Relaxed structures: P42/mnm RuO2(110) on R-3 Mo3Te4(10-11)

5 cells of RuO2(110) on 2 of Mo3Te4(10-11), with [1-11] along [1-10-1]; the film is strained by +3.1% and −0.2% in the plane and −0.1% along its normal. The learned potential PET-MAD placed the film on the substrate, for up to three pairs of terminations. DFT then relaxed up to 6 Å on each side of the interface, with the rest of the substrate held and the rest of the film rigid, and the same atoms of each slab alone.

The interface (24 Mo, 80 O, 40 Ru and 32 Te atoms), relaxed in r2SCAN+rVV10:
176
Lattice="7.114 0 0 -0.62 14.2145 0 0 0 40.32" pbc="T T F"
Te 1.167 3.732 7.43
Te 0.856 10.839 7.43
Te 4.827 5.024 8.106
Te 4.517 12.132 8.106
Te 2.121 0.279 8.402
Mo 3.475 2.688 8.436
Te 1.811 7.386 8.402
Mo 3.165 9.795 8.436
Te 5.711 1.329 9.269
Te 5.401 8.436 9.269
Mo 2.496 4.835 9.585
Mo 2.186 11.943 9.585
Mo 1.144 2.504 9.875
Mo 0.835 9.611 9.875
Mo 4.728 3.69 10.498
Mo 4.418 10.797 10.498
Mo 3.352 1.299 10.746
Mo 3.042 8.406 10.746
Te 0.175 4.846 11.043
Te -0.135 11.954 11.043
Te 3.727 5.874 11.889
Te 3.417 12.981 11.889
Mo 2.414 3.473 11.995
Mo 2.104 10.58 11.995
Te 1.057 1.104 12.219
Te 0.747 8.211 12.219
Te 4.814 2.337 12.875
Te 4.504 9.444 12.875
Te 1.37 4.123 14.55
Te 1.06 11.23 14.55
Te 5.016 5.35 15.217
Te 4.866 12.521 15.233
Mo 3.514 10.13 15.447
Mo 3.711 2.992 15.509
Te 2.174 7.734 15.502
Te 2.416 0.591 15.619
Te 5.784 8.776 16.265
Te 5.971 1.695 16.493
Mo 2.514 12.293 16.627
Mo 2.733 5.187 16.705
Mo 1.214 9.934 16.872
Mo 1.415 2.801 17.004
Mo 4.896 4.059 17.626
Mo 4.848 11.105 17.564
Mo 3.467 8.684 17.771
Mo 3.643 1.539 17.901
Te 0.318 5.274 17.92
Te 0.326 12.19 18.333
Te 3.8 13.232 18.982
Te 1.045 8.532 19.146
Mo 2.58 10.806 19.112
Te 3.901 6.158 19.178
Mo 2.198 3.965 19.294
Te 1.474 1.324 19.444
Te 5.201 9.491 19.663
Te 4.723 2.849 19.942
O 1.023 4.59 20.882
O 6.396 2.008 21.083
O 3.062 10.535 21.054
O 4.566 13.314 21.125
O 1.976 7.579 21.188
O 6.594 7.064 22.142
Ru 1.307 6.142 22.228
O 0.741 9.936 22.236
O 2.063 12.793 22.236
Ru 5.783 0.545 22.307
O 4.015 1.362 22.296
O 1.785 2.502 22.311
Ru 0.059 3.416 22.273
Ru 3.582 3.376 22.272
O 5.411 4.319 22.273
O 3.102 5.338 22.301
O 4.288 8.187 22.342
Ru 2.507 9.045 22.327
Ru 6.068 9.07 22.304
O 5.604 11.061 22.322
Ru 3.83 11.924 22.305
O -0.184 13.889 22.301
Ru 2.214 0.539 22.35
Ru 4.837 6.239 22.371
Ru 0.279 11.917 22.358
O 6.456 1.99 23.502
O 0.681 4.804 23.539
O 1.867 7.6 23.515
O 3.178 10.49 23.525
O 4.514 13.322 23.524
O 2.27 0.517 24.237
O 3.566 3.373 24.225
O 4.868 6.214 24.242
O 6.171 9.04 24.215
O 0.339 11.897 24.231
O 4.689 1.08 25.433
Ru 2.922 1.948 25.434
Ru 6.48 1.957 25.431
O 1.155 2.822 25.439
O 5.984 3.921 25.441
Ru 0.664 4.793 25.445
Ru 4.22 4.779 25.438
O 2.451 5.659 25.443
Ru 1.944 7.622 25.435
Ru 5.506 7.64 25.44
O 3.731 8.502 25.422
O 1.46 9.598 25.441
Ru -0.308 10.467 25.431
Ru 3.247 10.473 25.437
O 5.035 11.343 25.429
O 2.761 12.446 25.445
Ru 0.991 13.32 25.44
Ru 4.547 13.32 25.436
O 6.336 14.199 25.426
O 0.159 6.753 25.456
O 2.262 0.524 26.659
O 3.561 3.367 26.659
O 4.86 6.21 26.659
O 6.159 9.053 26.659
O 0.343 11.896 26.659
O 6.466 1.949 27.368
O 0.651 4.792 27.368
O 1.95 7.635 27.368
O 3.248 10.477 27.368
O 4.547 13.32 27.368
Ru 2.258 0.527 28.608
Ru 5.814 0.527 28.582
O 4.038 1.415 28.594
O 1.776 2.482 28.592
Ru -0.001 3.37 28.582
Ru 3.556 3.37 28.608
O 5.337 4.258 28.594
O 3.075 5.325 28.592
Ru 1.298 6.213 28.582
Ru 4.855 6.213 28.608
O 6.635 7.101 28.594
O 4.374 8.168 28.592
Ru 2.597 9.056 28.582
Ru 6.154 9.056 28.608
O 0.82 9.944 28.594
O 5.673 11.011 28.592
Ru 0.339 11.899 28.608
Ru 3.896 11.899 28.582
O 2.119 12.787 28.594
O -0.143 13.854 28.592
O 6.465 1.947 29.793
O 0.65 4.79 29.793
O 1.948 7.633 29.793
O 3.247 10.476 29.793
O 4.546 13.319 29.793
O 2.254 0.525 30.546
O 3.553 3.368 30.546
O 4.852 6.21 30.546
O 6.151 9.053 30.546
O 0.336 11.896 30.546
Ru 6.46 1.946 31.656
Ru 0.645 4.789 31.656
Ru 1.943 7.631 31.656
Ru 3.242 10.474 31.656
Ru 4.541 13.317 31.656
O 6.92 0.002 31.804
O 4.7 1.047 31.807
Ru 2.902 1.946 31.833
O 1.105 2.845 31.804
O 5.999 3.89 31.807
Ru 4.201 4.789 31.833
O 2.404 5.688 31.804
O 0.184 6.733 31.807
Ru 5.5 7.632 31.833
O 3.703 8.531 31.804
O 1.482 9.576 31.807
Ru -0.316 10.475 31.833
O 5.002 11.374 31.804
O 2.781 12.419 31.807
Ru 0.983 13.317 31.833
O 2.248 0.525 32.906
O 3.547 3.368 32.906
O 4.846 6.211 32.906
O 6.145 9.054 32.906
O 0.329 11.897 32.906

The strained slab of P42/mnm RuO2(110) alone (80 O and 40 Ru atoms), relaxed in r2SCAN+rVV10:
120
Lattice="7.114 0 0 -0.62 14.2145 0 0 0 25.6" pbc="T T F"
O 6.468 1.976 6.921
O 0.653 4.819 6.921
O 1.952 7.662 6.921
O 3.25 10.505 6.921
O 4.549 13.348 6.921
Ru 5.82 0.554 7.988
O 4.025 1.442 8.041
O 1.801 2.51 8.04
Ru 0.005 3.397 7.988
O 5.323 4.285 8.041
O 3.1 5.353 8.04
Ru 1.304 6.24 7.988
O 6.622 7.128 8.041
O 4.399 8.195 8.04
Ru 2.603 9.083 7.988
O 0.807 9.971 8.041
O 5.697 11.038 8.04
Ru 3.902 11.926 7.988
O 2.106 12.814 8.041
O -0.118 13.881 8.04
Ru 2.264 0.554 8.184
Ru 3.562 3.397 8.184
Ru 4.861 6.24 8.184
Ru 6.16 9.083 8.184
Ru 0.345 11.926 8.184
O 6.469 1.976 9.292
O 0.654 4.819 9.292
O 1.953 7.662 9.292
O 3.252 10.505 9.292
O 4.55 13.348 9.292
O 2.264 0.555 10.036
O 3.562 3.398 10.036
O 4.861 6.24 10.036
O 6.16 9.083 10.036
O 0.345 11.926 10.036
O 6.955 0.012 11.22
O 4.686 1.098 11.218
Ru 2.913 1.976 11.24
Ru 6.47 1.977 11.206
O 1.14 2.855 11.22
O 5.985 3.941 11.218
Ru 0.654 4.82 11.206
Ru 4.212 4.819 11.24
O 2.438 5.698 11.22
O 0.169 6.784 11.218
Ru 1.953 7.662 11.206
Ru 5.51 7.662 11.24
O 3.737 8.541 11.22
O 1.468 9.627 11.218
Ru -0.305 10.505 11.24
Ru 3.252 10.505 11.206
O 5.036 11.383 11.22
O 2.767 12.47 11.218
Ru 0.994 13.348 11.24
Ru 4.551 13.348 11.206
O 2.264 0.554 12.446
O 3.563 3.397 12.446
O 4.862 6.24 12.446
O 6.16 9.083 12.446
O 0.345 11.926 12.446
O 6.468 1.979 13.155
O 0.653 4.822 13.155
O 1.952 7.665 13.155
O 3.25 10.508 13.155
O 4.549 13.351 13.155
Ru 2.26 0.557 14.395
Ru 5.816 0.557 14.368
O 4.04 1.445 14.381
O 1.778 2.512 14.379
Ru 0.001 3.4 14.368
Ru 3.558 3.4 14.395
O 5.339 4.288 14.381
O 3.077 5.355 14.379
Ru 1.3 6.243 14.368
Ru 4.857 6.243 14.395
O 6.637 7.131 14.381
O 4.376 8.198 14.379
Ru 2.599 9.086 14.368
Ru 6.156 9.086 14.395
O 0.822 9.974 14.381
O 5.675 11.041 14.379
Ru 0.341 11.929 14.395
Ru 3.898 11.929 14.368
O 2.121 12.817 14.381
O -0.141 13.884 14.379
O 6.467 1.977 15.579
O 0.652 4.82 15.579
O 1.95 7.663 15.579
O 3.249 10.506 15.579
O 4.548 13.349 15.579
O 2.256 0.555 16.332
O 3.555 3.398 16.332
O 4.854 6.241 16.332
O 6.153 9.084 16.332
O 0.338 11.926 16.332
Ru 6.462 1.976 17.442
Ru 0.647 4.819 17.442
Ru 1.946 7.662 17.442
Ru 3.244 10.505 17.442
Ru 4.543 13.347 17.442
O 6.923 0.033 17.59
O 4.702 1.078 17.593
Ru 2.904 1.976 17.619
O 1.107 2.876 17.59
O 6.001 3.92 17.593
Ru 4.203 4.819 17.619
O 2.406 5.718 17.59
O 0.186 6.763 17.593
Ru 5.502 7.662 17.619
O 3.705 8.561 17.59
O 1.484 9.606 17.593
Ru -0.314 10.505 17.619
O 5.004 11.404 17.59
O 2.783 12.449 17.593
Ru 0.985 13.348 17.619
O 2.25 0.555 18.692
O 3.549 3.398 18.692
O 4.848 6.241 18.692
O 6.147 9.084 18.692
O 0.331 11.927 18.692
